Relaxed structures: amorphous SiO2/HfO2 with an oxide layer of 75% Cs and 25% Na

Each slab has the added oxide between SiO2 below and HfO2 above. Learned potentials melted, quenched and relaxed it. DFT then relaxed only its middle, for up to 12 steps.

A slab (Cs6Hf24Na2O100Si24), relaxed in r2SCAN:
156
Lattice="10.5 0 0 0 10.5 0 0 0 30" pbc="T T F"
O 8.546 9.016 5.161
O 9.991 1.163 5.358
O 8.214 6.169 5.391
O 1.482 3.083 5.786
O 9.409 3.753 5.803
Si 7.879 7.685 5.924
Si 9.007 10.452 5.912
O 6.736 4.058 5.987
O 7.59 0.715 6.129
Si 10.462 2.546 6.147
O 2.165 5.665 6.07
O 6.249 7.796 6.079
Si 8.198 4.75 6.233
O 4.088 3.887 6.407
O 3.49 7.952 6.373
Si 2.477 4.132 6.554
O 5.176 10.099 6.596
Si 4.969 8.501 6.817
Si 5.566 3.624 7.035
Si 2.273 7.023 6.968
O 0.841 7.789 7.017
Si 6.334 0.602 7.147
O 9.816 9.944 7.237
O 5.664 2.043 7.348
O 8.616 7.689 7.362
O 10.492 2.224 7.729
Si 10.016 8.405 7.738
O 8.33 4.993 7.85
O 2.137 4.033 8.139
O 5.89 4.426 8.434
O 4.992 8.235 8.406
O 6.987 0.029 8.512
O 2.608 6.528 8.493
O 2.567 9.03 8.926
Si 7.31 4.896 9.114
Si 10.303 1.517 9.19
Si 2.311 5.165 9.312
O 0.015 8.583 9.286
O 1.176 0.675 9.374
O 9.229 0.343 9.456
O 7.568 3.359 9.602
Si 4.008 8.731 9.62
Si 1.245 9.575 9.721
Si 7.766 10.479 9.997
O 0.908 5.118 10.093
Cs 4.726 2.31 10.307
O 7.664 5.875 10.295
O 9.833 2.557 10.378
O 3.467 4.969 10.464
O 4.08 10.086 10.609
O 4.2 7.604 10.749
O 7.579 9.075 10.759
Si 8.272 2.708 10.876
O 7.497 1.266 11.029
O 1.563 9.53 11.304
Si 0.783 4.812 11.695
Si 8.281 5.477 11.796
Si 2.968 10.128 11.891
O 7.953 3.851 12.025
O 1.185 3.285 12.064
Si 3.418 5.169 12.132
O 9.864 5.445 12.056
Si 4.536 7.836 12.343
O 2.848 1.149 12.395
O 1.92 5.721 12.44
Si 7.56 8.43 12.369
O 7.712 6.739 12.577
O 3.645 3.678 12.719
O 5.941 8.495 12.666
O 4.411 6.268 12.809
O 3.471 8.956 12.916
Si 2.353 2.63 13.081
O 8.515 9.168 13.321
O 1.972 2.555 14.557
Cs 10.155 7.899 15.706
Cs 6.734 9.849 15.751
Cs 2.921 0.044 16.064
Cs 3.04 6.063 16.19
Na 0.662 3.168 16.275
Cs 7.445 5.122 16.524
O 10.314 5.146 16.805
O 4.758 8.299 16.845
O 5.292 1.533 16.916
O 9.75 1.673 16.996
Na 7.584 1.705 17.418
O 9.074 6.96 18.638
O 0.846 3.234 18.742
O 3.75 3.398 18.672
Hf 10.429 5.22 18.741
O 3.81 6.52 18.749
O 6.314 6.578 18.732
O 1.131 6.92 18.706
O 9.057 10.028 18.707
O 1.106 10.121 18.692
O 6.355 10.205 18.69
O 3.817 10.287 18.669
Hf 10.349 1.289 18.771
Hf 4.992 1.496 18.814
O 6.373 3.343 18.757
Hf 4.954 8.462 18.759
Hf 4.943 4.943 19.313
Hf 10.257 8.505 19.298
O 8.738 4.769 19.816
O 8.727 1.677 19.917
Hf 2.315 3.22 20.235
Hf 7.653 6.757 20.205
Hf 7.609 10.187 20.228
Hf 2.46 6.737 20.302
Hf 2.488 10.274 20.253
O 3.513 1.554 20.402
Hf 7.555 3.223 20.357
O 3.549 8.476 20.358
O 1.031 5.062 20.643
O 6.331 8.444 20.621
O 1.016 1.446 20.695
O 6.303 1.454 20.701
O 3.564 4.943 20.733
O 8.824 8.463 20.7
O 6.347 5.013 20.816
O 1.08 8.487 20.807
O 2.202 3.232 22.396
O 7.452 3.233 22.403
O 2.204 6.731 22.394
O 7.455 6.729 22.401
O 2.203 10.228 22.394
O 7.455 10.23 22.403
O 4.927 3.236 22.594
O 10.174 3.235 22.591
O 4.928 6.736 22.596
O 10.177 6.734 22.593
O 4.928 10.237 22.593
O 10.176 10.235 22.594
Hf 0.79 1.486 22.878
Hf 6.042 1.486 22.886
Hf 0.791 4.985 22.879
Hf 6.042 4.986 22.887
Hf 0.792 8.485 22.879
Hf 6.043 8.486 22.887
Hf 3.455 3.235 23.98
Hf 8.707 3.234 23.985
Hf 3.455 6.735 23.981
Hf 8.707 6.734 23.985
Hf 3.454 10.234 23.979
Hf 8.707 10.234 23.986
O 2.16 1.483 24.349
O 4.601 1.485 24.407
O 7.412 1.486 24.358
O 9.853 1.486 24.407
O 2.162 4.986 24.351
O 4.602 4.984 24.408
O 7.412 4.986 24.361
O 9.855 4.984 24.405
O 2.162 8.482 24.352
O 4.601 8.487 24.407
O 7.413 8.482 24.36
O 9.854 8.486 24.406

A slab (Cs6Hf24Na2O100Si24), relaxed in r2SCAN:
156
Lattice="10.5 0 0 0 10.5 0 0 0 30" pbc="T T F"
O 1.194 2.421 5.214
O 9.444 0.815 5.573
O 3.773 2.955 5.639
O 1.853 4.984 5.596
O 1.628 7.661 5.691
O 5.391 8.342 5.848
Si 2.246 3.444 5.931
O 3.962 6.274 5.918
O 7.312 9.922 5.872
O 5.031 0.62 5.988
Si 0.433 1.247 6.035
O 1.341 10.381 5.992
O 9.752 8.802 6.162
Si 2.404 6.354 6.286
O 6.418 5.698 6.419
Si 0.856 8.887 6.43
Si 8.786 10.09 6.425
Si 4.861 2.137 6.546
Si 5.823 9.786 6.461
O 6.269 3.005 6.558
Si 5.295 6.881 6.561
Si 6.443 4.4 7.411
O 0.125 1.775 7.539
O 2.088 3.343 7.53
O 2.34 6.485 7.915
O 1.108 8.76 8.027
O 8.699 10.322 8.04
O 4.353 1.982 8.097
O 5.719 9.681 8.09
O 5.27 7.155 8.163
O 5.158 4.375 8.406
O 7.704 4.504 8.442
Si 0.986 2.712 8.519
Si 1.553 7.498 8.929
Si 5.941 8.342 9.019
Si 4.511 3.132 9.206
O 0.121 3.906 9.166
O 7.54 8.29 9.278
O 0.339 6.593 9.505
Si 8.291 9.721 9.47
O 1.413 1.788 9.771
O 3.201 3.841 9.795
O 7.289 0.358 10.095
Si 7.741 4.448 10.103
Si 0.117 5.158 10.209
O 2.363 8.105 10.181
O 5.324 2.349 10.39
O 5.216 8.471 10.442
O 9.565 9.567 10.443
O 7.831 2.851 10.487
O 9.086 5.09 10.729
Si 6.733 1.695 10.833
O 6.418 5.085 10.79
Na 9.55 1.486 10.865
O 2.69 0.102 11.224
Si 1.782 1.464 11.35
Si 2.802 4.147 11.325
O 1.331 4.887 11.299
Si 2.317 9.047 11.509
O 2.734 2.671 11.983
O 3.965 5.012 12.013
Si 9.719 8.918 11.999
Si 5.148 8.317 12.053
Si 5.603 5.259 12.235
O 0.559 1.345 12.309
O 9.232 7.472 12.251
O 0.88 8.993 12.256
O 6.799 1.328 12.399
O 3.564 8.536 12.461
O 5.624 6.869 12.559
O 6.115 9.36 12.794
O 8.766 10.011 12.849
Si 7.239 10.463 13.287
O 6.234 4.445 13.408
Na 5.977 2.453 14.338
Cs 2.492 0.643 14.438
Cs 8.15 6.473 14.463
O 7.092 0.339 14.798
Cs 2.34 5.347 14.989
O 4.279 2.588 15.721
Cs 9.535 0.143 16.292
Cs 4.28 8.548 16.461
O 1.772 7.451 16.935
O 2.03 3.706 17.228
Hf 3.552 2.416 17.427
Cs 7.103 4.022 17.434
O 2.503 0.745 17.466
O 8.316 1.719 18.555
O 5.316 1.826 18.622
O 0.122 5.671 18.725
O 5.364 6.168 18.687
O 8.124 6.301 18.66
Hf 1.288 7.444 18.752
O 8.004 9.237 18.81
O 0.181 9.294 18.763
O 5.503 9.316 18.892
O 0.576 2.173 19.046
Hf 1.411 4.167 19.09
Hf 1.516 0.295 19.21
Hf 6.961 0.454 19.216
Hf 6.805 7.574 19.31
O 2.65 8.87 19.443
O 3.364 3.543 19.458
O 2.523 5.965 19.638
Hf 9.407 2.247 20.308
O 8.387 3.949 20.266
Hf 4.37 5.633 20.266
Hf 9.248 5.755 20.311
O 3.121 0.728 20.367
Hf 9.391 9.199 20.437
Hf 4.242 9.411 20.434
Hf 4.523 2.259 20.458
O 8.235 0.491 20.758
O 0.153 7.509 20.774
O 0.278 0.355 20.884
O 5.623 0.508 20.894
O 0.361 4.017 20.875
O 5.459 4.012 20.907
O 5.224 7.512 20.858
O 8.053 7.535 20.868
O 4.317 2.247 22.536
O 9.568 2.248 22.534
O 4.316 5.75 22.535
O 9.566 5.75 22.533
O 4.316 9.247 22.533
O 9.566 9.25 22.533
O 1.595 2.241 22.73
O 6.845 2.242 22.731
O 1.595 5.739 22.73
O 6.845 5.74 22.732
O 1.595 9.241 22.73
O 6.845 9.241 22.729
Hf 0.481 0.491 23.019
Hf 5.732 0.49 23.018
Hf 0.482 3.991 23.018
Hf 5.732 3.992 23.02
Hf 0.482 7.491 23.016
Hf 5.732 7.491 23.018
Hf 3.068 2.24 24.12
Hf 8.319 2.241 24.12
Hf 3.067 5.74 24.119
Hf 8.318 5.741 24.118
Hf 3.068 9.239 24.118
Hf 8.318 9.241 24.119
O 1.923 0.49 24.544
O 4.363 0.492 24.49
O 7.173 0.491 24.543
O 9.613 0.496 24.492
O 1.922 3.99 24.545
O 4.363 3.995 24.491
O 7.173 3.991 24.547
O 9.613 3.996 24.488
O 1.922 7.489 24.542
O 4.363 7.495 24.491
O 7.173 7.491 24.544
O 9.614 7.496 24.489

A slab (Cs6Hf24Na2O100Si24), relaxed in r2SCAN:
156
Lattice="10.5 0 0 0 10.5 0 0 0 30" pbc="T T F"
O 4.05 3.231 5.256
O 6.595 4.036 5.329
O 1.349 4.02 5.509
O 7.47 6.649 5.519
O 6.12 1.372 5.666
O 3.249 5.728 5.739
O 5.039 7.69 5.674
Si 5.555 2.891 5.841
O 9.084 4.483 5.928
O 6.96 9.418 5.876
Si 2.902 4.169 5.989
Si 7.578 5.099 6.093
Si 6.583 7.89 6.156
O 8.576 0.774 6.348
Si 0.034 3.964 6.493
Si 3.808 7.034 6.503
Si 7.029 0.372 6.602
O 2.605 8.134 6.613
O 0.534 10.145 6.845
O 0.008 2.388 6.881
Si 9.966 0.881 7.158
O 5.448 2.96 7.447
Si 1.488 8.949 7.499
O 2.979 3.756 7.58
O 6.995 5.216 7.628
O 0.316 5.029 7.685
O 6.71 7.757 7.78
O 4.504 6.445 7.877
O 0.514 7.755 8.055
O 6.599 0.377 8.226
Si 6.077 6.374 8.347
Si 4.164 3.02 8.404
O 2.411 9.719 8.584
O 9.461 0.794 8.687
Si 0.559 6.25 8.696
O 3.743 1.508 8.813
O 9.519 6.454 9.307
O 4.847 9.248 9.456
O 4.788 4.087 9.559
Si 6.214 10.132 9.608
O 1.551 5.549 9.746
O 6.674 6.036 9.906
O 7.439 9.112 9.929
O 1.038 1.278 9.951
Si 3.309 9.334 9.958
Si 2.616 1.534 10.095
Si 9.997 0.864 10.19
Si 8.414 6.205 10.409
O 2.616 3.105 10.635
O 2.892 7.97 10.732
O 8.586 4.694 10.845
Si 5.496 4.878 10.786
O 3.091 0.19 10.884
O 6.109 0.637 10.852
O 9.76 9.913 10.919
O 9.24 2.054 10.973
Si 1.746 4.49 11.008
O 4.706 6.144 11.327
Si 8.364 9.079 11.252
O 8.511 7.431 11.477
Si 9.33 3.514 11.679
O 0.39 3.94 11.675
O 6.234 3.951 11.807
O 2.429 5.483 12.048
Si 3.351 6.866 11.964
Si 6.286 0.304 12.505
O 7.656 9.786 12.498
O 6.736 1.727 13.126
O 8.573 3.509 13.078
O 5.09 10.093 13.173
Si 6.898 3.328 13.271
O 3.45 7.525 13.355
Cs 2.455 10.148 13.82
O 6.365 4.104 14.491
Cs 6.196 7.036 14.493
Cs 3.187 5.055 16.289
Cs 9.011 4.485 16.505
Cs 9.158 8.279 16.567
Cs 4.122 8.864 16.943
O 1.287 2.814 17.18
O 0.853 6.588 17.153
O 6.976 10.115 17.236
Na 8.855 1.01 17.336
O 6.021 6.665 17.312
Na 3.648 2.162 17.628
O 4.718 3.815 18.836
O 10.202 4.655 18.924
O 10.379 0.967 19.012
Hf 1.007 6.458 19.042
O 7.739 1.464 19.148
Hf 1.04 3.018 19.074
O 2.265 4.764 19.105
O 7.814 8.162 19.09
O 10.429 8.445 19.08
Hf 6.699 10.035 19.126
O 2.431 1.107 19.156
O 7.401 4.687 19.219
Hf 6.465 6.61 19.168
O 2.439 8.191 19.157
O 5.214 0.999 19.439
O 5.256 8.643 19.569
Hf 6.298 2.9 19.695
Hf 1.148 9.961 19.661
O 4.875 6.247 20.365
Hf 3.69 4.595 20.556
Hf 8.997 4.728 20.61
Hf 9.124 1.244 20.691
Hf 3.684 1.337 20.728
O 10.17 2.954 20.75
O 10.179 6.452 20.692
Hf 3.702 7.964 20.686
Hf 9.094 8.186 20.685
O 2.4 2.923 21.029
O 7.738 9.996 21.024
O 7.703 6.504 21.123
O 2.738 9.928 21.126
O 10.35 9.991 21.143
O 4.965 2.968 21.189
O 7.702 2.972 21.205
O 2.476 6.385 21.15
O 3.637 1.196 22.804
O 8.885 1.197 22.797
O 3.634 4.693 22.805
O 8.883 4.694 22.799
O 3.632 8.191 22.798
O 8.881 8.192 22.793
O 1.107 1.196 22.998
O 6.354 1.192 22.995
O 1.104 4.694 22.999
O 6.353 4.691 22.997
O 1.1 8.194 22.988
O 6.351 8.193 22.987
Hf 2.22 2.945 23.289
Hf 7.469 2.942 23.282
Hf 2.217 6.445 23.282
Hf 7.467 6.443 23.276
Hf 2.218 9.943 23.28
Hf 7.467 9.942 23.274
Hf 4.882 1.19 24.389
Hf 10.131 1.192 24.385
Hf 4.881 4.692 24.39
Hf 10.129 4.693 24.387
Hf 4.881 8.191 24.382
Hf 10.129 8.193 24.38
O 8.833 9.944 24.75
O 0.774 2.944 24.812
O 3.583 2.946 24.768
O 6.026 2.94 24.808
O 8.832 2.945 24.759
O 0.773 6.446 24.806
O 3.582 6.446 24.76
O 6.026 6.444 24.804
O 8.83 6.448 24.755
O 0.775 9.94 24.804
O 3.584 9.941 24.754
O 6.027 9.939 24.804

A slab (Cs6Hf24Na2O100Si24), relaxed in r2SCAN:
156
Lattice="10.5 0 0 0 10.5 0 0 0 30" pbc="T T F"
O 5.556 5.339 5.359
O 2.915 6.08 5.386
O 3.831 10.454 5.399
O 4.749 7.971 5.48
O 6.627 9.704 5.503
O 1.243 9.675 5.634
O 7.293 3.114 5.912
Si 4.431 6.442 5.865
O 9.223 9.119 5.902
Si 5.069 9.499 5.939
O 1.045 4.351 6.02
O 0.517 7.113 6.018
Si 2.395 0.167 6.197
O 1.891 1.73 6.252
O 9.864 2.401 6.323
Si 1.555 5.878 6.276
Si 6.113 4.17 6.358
Si 0.204 8.68 6.41
Si 7.862 9.688 6.579
Si 0.844 2.901 6.756
O 4.822 3.277 6.83
Si 8.362 2.306 6.889
O 8.015 0.734 7.068
O 4.457 6.346 7.479
O 5.171 9.845 7.538
O 6.718 4.893 7.697
O 2.683 10.059 7.684
O 7.599 8.615 7.794
O 1.917 5.953 7.857
O 0.293 8.938 8.017
Si 4.509 2.993 8.41
O 8.348 3.036 8.36
O 0.941 3.118 8.37
Si 3.371 5.82 8.542
Si 4.021 10.445 8.519
O 3.85 1.557 8.609
Si 7.117 3.914 8.94
O 3.652 4.265 8.959
O 5.894 2.889 9.237
Si 7.752 8.592 9.419
Si 0.323 8.805 9.614
O 3.648 6.603 9.925
O 7.302 7.128 9.927
Si 0.879 3.095 10.028
O 9.254 8.838 9.964
O 1.018 7.403 10.081
O 0.923 10.243 10.064
O 3.51 10.245 10.066
O 7.021 9.81 10.2
O 7.328 4.586 10.361
Na 8.922 0.806 10.488
O 2.118 2.077 10.515
O 1.347 4.651 10.48
O 9.541 5.846 10.471
O 10.048 2.659 10.725
Si 2.205 0.466 10.755
Si 7.996 5.979 10.833
Si 0.579 6.015 10.857
O 5.004 8.619 10.921
Si 4.208 7.294 11.28
Si 6.118 9.599 11.619
O 5.858 0.511 12.231
Cs 4.621 3.011 12.156
O 5.212 6.376 12.172
O 2.932 7.684 12.189
O 0.368 8.901 12.174
O 2.166 0.234 12.369
O 7.787 6.124 12.408
O 0.786 6.323 12.48
O 6.799 8.528 12.674
Si 1.445 7.795 12.755
Si 6.516 6.955 13.099
Si 0.934 10.053 13.266
Cs 8.932 2.973 13.695
O 0.021 0.542 14.024
O 1.583 8.698 14.146
O 6.389 6.678 14.618
Cs 5.991 9.419 15.807
Cs 1.363 2.133 16.116
Cs 0.789 5.984 16.094
Na 2.489 9.091 16.248
Cs 5.995 4.514 16.328
O 8.995 3.816 16.692
O 3.585 0.415 16.794
O 3.352 7.154 16.825
O 2.046 4.992 18.489
O 7.703 1.849 18.623
O 10.239 1.841 18.641
Hf 8.991 3.539 18.565
O 4.976 9.025 18.615
O 2.431 9.144 18.598
O 7.733 9.105 18.618
Hf 3.639 0.373 18.703
O 2.413 2.143 18.701
O 4.929 2.221 18.688
O 9.813 5.689 18.672
Hf 3.626 7.406 18.664
O 10.244 9.076 18.716
O 4.733 5.501 18.776
Hf 9.033 7.471 19.132
Hf 8.88 0.258 19.167
Hf 3.516 3.768 19.215
O 7.299 4.142 19.603
Hf 6.277 2.037 20.131
Hf 0.947 5.427 20.134
O 7.373 7.123 20.134
O 2.094 7.161 20.113
Hf 1.058 2.004 20.244
Hf 1.185 9.067 20.198
Hf 6.231 9.061 20.169
Hf 6.061 5.569 20.288
O 2.206 0.315 20.42
O 4.985 0.331 20.546
O 10.143 3.745 20.532
O 7.462 0.268 20.565
O 10.187 0.279 20.72
O 2.209 3.789 20.714
O 4.918 7.366 20.683
O 10.147 7.351 20.725
O 4.972 3.769 20.752
O 0.832 2.044 22.345
O 6.082 2.044 22.343
O 0.833 5.544 22.347
O 6.083 5.545 22.345
O 0.836 9.038 22.35
O 6.084 9.041 22.346
O 8.805 2.043 22.537
O 3.556 2.052 22.539
O 8.806 5.547 22.541
O 3.554 5.554 22.541
O 3.556 9.049 22.54
O 8.807 9.043 22.54
Hf 4.671 0.3 22.827
Hf 9.921 0.294 22.828
Hf 4.67 3.802 22.827
Hf 9.921 3.795 22.828
Hf 4.673 7.301 22.829
Hf 9.925 7.295 22.832
Hf 2.085 2.05 23.929
Hf 7.333 2.043 23.928
Hf 7.336 5.544 23.93
Hf 2.085 5.55 23.933
Hf 2.088 9.048 23.934
Hf 7.337 9.043 23.93
O 0.79 0.3 24.302
O 6.038 0.298 24.302
O 0.789 3.8 24.303
O 6.039 3.798 24.301
O 0.794 7.295 24.308
O 6.044 7.295 24.303
O 3.231 0.301 24.352
O 8.481 0.294 24.352
O 3.232 3.801 24.353
O 8.48 3.792 24.351
O 3.237 7.302 24.36
O 8.485 7.295 24.358

A slab (Cs6Hf24Na2O100Si24), relaxed in r2SCAN:
156
Lattice="10.5 0 0 0 10.5 0 0 0 30" pbc="T T F"
O 7.792 6.409 5.387
O 9.318 0.576 5.501
O 6.5 4.325 5.54
O 5.131 6.697 5.495
O 0.735 9.336 5.525
O 4.4 3.028 5.577
O 9.634 3.344 5.671
O 7.236 1.981 5.826
O 1.735 3.892 5.762
O 2.828 7.731 5.784
O 10.344 5.91 5.878
Si 6.416 5.857 5.962
Si 5.953 2.95 6.142
O 9.013 8.357 6.141
Si 8.843 1.992 6.161
Si 9.833 9.723 6.237
Si 0.259 4.372 6.282
Si 9.035 6.769 6.343
Si 2.049 9.017 6.382
Si 3.193 3.701 6.49
O 2.794 10.474 6.49
Si 3.943 6.858 6.598
O 3.531 5.275 6.971
O 3.059 2.506 7.613
O 6.294 5.914 7.591
O 9.304 1.963 7.73
O 5.747 2.725 7.731
Si 2.815 0.906 7.842
O 4.352 7.884 7.834
O 9.842 10.011 7.837
O 0.318 4.396 7.909
O 8.743 6.346 7.915
O 1.593 8.544 7.865
O 1.346 0.961 8.533
Si 10.226 0.905 8.564
O 3.918 0.04 8.728
Si 7.461 5.685 8.693
O 7.516 4.09 9.01
Si 4.28 8.966 9.078
Si 6.277 3.06 9.2
O 1.51 6.378 9.29
Si 0.573 5.006 9.418
Si 1.58 8.014 9.372
O 5.723 8.867 9.78
Na 3.522 5.49 9.901
O 9.644 1.006 10.036
O 6.661 1.703 9.977
O 5.107 3.807 10.025
O 3.056 8.364 10.001
O 7.099 6.373 10.094
O 0.378 8.79 10.094
O 9.817 5.584 10.291
O 1.341 3.938 10.367
O 8.268 8.942 10.835
Si 6.652 8.941 11.121
Si 9.834 8.924 11.338
Si 9.539 1.249 11.632
Si 6.535 1.384 11.577
Si 4.963 3.928 11.704
Si 6.986 6.187 11.725
O 6.15 10.322 11.815
O 3.66 4.727 11.947
Si 9.9 6.016 11.892
O 10.276 2.598 11.98
Si 1.1 3.572 12.041
O 6.362 7.66 12.093
O 8.029 1.505 12.174
O 5.447 2.408 12.213
O 6.217 4.873 12.154
O 10.242 7.59 12.166
O 10.067 10.289 12.195
O 8.401 5.932 12.451
O 0.484 5.058 12.577
O 2.09 2.959 13.056
Na 2.673 5.091 13.987
Cs 4.445 9.22 14.368
O 3.169 6.947 14.948
Cs 0.413 8.169 15.626
Cs 6.956 1.758 15.684
Cs 3.408 2.133 15.79
Cs 10.409 1.962 16.021
O 5.129 0.131 16.649
O 8.681 10.254 16.641
O 4.913 4.855 16.684
Cs 7.738 6.019 16.701
Hf 3.738 6.533 16.727
O 5.193 7.861 16.784
O 1.688 10.485 16.781
O 1.854 5.505 16.938
Hf 5.21 9.447 18.109
O 6.738 3.004 18.239
O 3.115 8.241 18.24
O 0.174 3.495 18.383
O 7.109 8.356 18.391
O 3.288 3.125 18.464
O 10.437 8.862 18.541
Hf 8.519 9.85 18.475
Hf 5.17 4.221 18.583
Hf 1.824 9.889 18.569
Hf 1.791 4.637 18.67
O 3.684 5.681 18.997
O 6.635 0.235 19.138
O 3.729 0.181 19.178
O 9.007 1.124 19.332
O 6.259 5.607 19.413
O 8.883 6.373 19.469
O 1.353 1 19.717
Hf 7.1 2.028 19.905
O 1.373 6.187 19.888
Hf 10.361 2.428 20.011
Hf 7.1 7.232 20.041
Hf 3.23 1.903 20.06
Hf 3.263 7.321 20.067
Hf 10.334 7.5 20.07
O 5.139 2.926 20.405
O 5.111 8.218 20.376
O 1.732 8.654 20.544
O 8.608 3.295 20.602
O 1.724 3.382 20.578
O 8.658 8.702 20.591
O 3.403 2.104 22.188
O 6.904 2.104 22.189
O 10.405 2.103 22.188
O 3.406 7.355 22.18
O 6.907 7.355 22.181
O 10.405 7.354 22.18
O 3.402 4.629 22.375
O 6.904 4.631 22.377
O 10.406 4.63 22.378
O 3.41 9.883 22.377
O 6.909 9.884 22.374
O 10.405 9.881 22.377
Hf 1.654 3.512 22.67
Hf 5.153 3.515 22.667
Hf 8.654 3.515 22.669
Hf 1.658 8.767 22.66
Hf 5.159 8.767 22.661
Hf 8.656 8.766 22.663
Hf 3.408 0.85 23.77
Hf 10.406 0.85 23.771
Hf 6.907 0.85 23.771
Hf 3.404 6.102 23.763
Hf 6.905 6.103 23.765
Hf 10.407 6.102 23.765
O 1.653 2.143 24.146
O 5.151 2.147 24.143
O 8.657 2.145 24.143
O 1.654 7.395 24.133
O 5.156 7.398 24.135
O 8.658 7.396 24.137
O 1.656 4.953 24.195
O 5.153 4.957 24.189
O 8.654 4.955 24.192
O 1.658 10.2 24.19
O 5.16 10.203 24.192
O 8.654 10.201 24.195

A slab (Cs6Hf24Na2O100Si24), relaxed in r2SCAN:
156
Lattice="10.5 0 0 0 10.5 0 0 0 30" pbc="T T F"
O 3.676 7.601 5.294
O 3.082 10.198 5.428
O 5.307 5.463 5.509
O 2.122 2.226 5.59
O 2.661 4.949 5.584
O 0.123 4.007 5.786
O 5.762 9.239 5.801
Si 3.829 6.07 5.891
O 0.396 0.261 6.019
O 7.866 4.524 6.043
O 7.292 7.121 6.034
Si 4.127 9.036 5.973
O 8.884 2.026 6.144
Si 1.704 3.715 6.147
O 8.358 9.813 6.098
Si 1.979 0.696 6.166
Si 6.698 5.622 6.39
Si 9.169 3.607 6.468
Si 7.172 8.71 6.467
Si 9.377 0.523 6.596
O 3.804 6.419 7.474
O 4.008 9.13 7.59
O 1.901 3.538 7.75
O 2.336 0.606 7.761
O 6.119 5.39 7.942
O 9.402 3.874 8.053
O 7.287 8.563 8.101
O 9.405 0.626 8.223
O 8.967 6.445 8.337
Si 3.455 10.267 8.585
Si 4.685 5.792 8.665
Na 1.97 7.693 8.944
Si 9.754 5.168 8.958
O 0.86 5.498 9.01
Si 8.414 7.812 9.011
O 4.608 0.813 9.108
Si 2.021 4.28 9.159
O 3.572 4.733 9.274
O 9.636 8.823 9.367
Si 9.68 10.448 9.643
O 2.797 9.465 9.755
O 4.991 6.743 9.912
O 0.557 0.305 10.371
O 1.507 3.472 10.448
O 9.181 4.767 10.372
O 7.792 7.299 10.405
O 8.527 0.495 10.598
Si 4.832 1.143 10.727
O 6.345 1.672 10.947
O 3.995 2.433 11.325
Si 4.737 6.642 11.533
O 4.68 10.309 11.636
Si 7.725 1.382 11.682
Si 9.007 4.332 11.902
O 4.469 5.097 11.883
O 3.6 7.735 11.9
Si 0.889 0.259 11.958
O 8.353 2.866 12.026
Si 7.64 7.078 11.992
Si 1.283 3.327 12.066
O 6.073 7.095 12.336
O 2.171 9.925 12.385
O 0.975 1.801 12.455
Si 4.134 3.596 12.524
O 0.01 4.256 12.524
O 8.24 5.629 12.524
Si 3.705 9.33 12.514
O 8.37 8.275 12.746
O 10.188 10.05 12.769
O 2.528 3.878 12.897
O 7.737 0.457 13.016
Cs 0.988 7.346 13.266
Si 8.744 9.716 13.489
O 4.96 3.227 13.796
O 4.042 9.208 14.039
O 8.793 9.481 15.022
Cs 6.233 8.139 15.424
Na 6.263 2.933 15.627
Cs 9.794 1.801 15.657
Cs 3.061 1.197 15.757
Cs 3.226 5.549 15.837
Cs 9.509 5.933 15.918
O 1.177 3.859 16.547
O 8.016 3.789 16.554
O 2.965 2.484 18.34
O 6.11 2.465 18.272
O 9.813 2.507 18.337
O 2.794 7.76 18.325
O 6.308 7.76 18.342
O 9.808 7.772 18.341
O 6.167 4.995 18.437
O 9.785 5.021 18.445
O 2.797 10.229 18.393
O 6.286 10.198 18.39
O 9.818 10.243 18.444
Hf 1.055 3.728 18.478
Hf 8.029 3.713 18.494
O 2.935 4.997 18.478
Hf 1.042 8.95 18.848
Hf 8.069 8.964 18.842
Hf 4.563 3.674 18.943
Hf 4.545 8.925 18.863
Hf 2.796 1.14 19.918
Hf 6.295 1.127 19.882
Hf 9.805 1.188 19.894
Hf 6.327 6.332 19.932
Hf 9.798 6.325 19.947
O 7.998 2.221 20.023
Hf 2.776 6.346 19.952
O 1.088 2.23 20.059
O 1.049 7.53 20.219
O 4.548 7.496 20.215
O 8.058 7.528 20.203
O 4.564 2.237 20.339
O 1.067 5.02 20.341
O 8.02 5.011 20.343
O 1.075 10.225 20.397
O 4.544 10.212 20.381
O 8.031 10.225 20.386
O 4.562 5.007 20.47
O 2.8 0.888 22.067
O 6.3 0.891 22.062
O 9.791 0.89 22.064
O 2.802 6.139 22.072
O 6.304 6.142 22.073
O 9.793 6.141 22.075
O 2.804 3.611 22.26
O 6.301 3.614 22.266
O 9.799 3.614 22.263
O 2.803 8.861 22.263
O 6.306 8.86 22.266
O 9.802 8.86 22.263
Hf 1.052 9.975 22.549
Hf 4.555 9.974 22.547
Hf 8.052 9.976 22.547
Hf 1.053 4.727 22.552
Hf 4.553 4.727 22.554
Hf 8.05 4.73 22.557
Hf 9.799 2.14 23.649
Hf 2.802 2.138 23.65
Hf 6.301 2.136 23.65
Hf 2.803 7.39 23.655
Hf 6.304 7.389 23.66
Hf 9.802 7.391 23.659
O 1.045 0.843 24.02
O 4.554 0.84 24.02
O 8.047 0.843 24.021
O 1.054 6.093 24.027
O 4.553 6.093 24.029
O 8.05 6.093 24.037
O 1.053 3.284 24.073
O 4.55 3.283 24.079
O 8.05 3.285 24.079
O 1.053 8.536 24.078
O 4.553 8.535 24.077
O 8.055 8.538 24.082
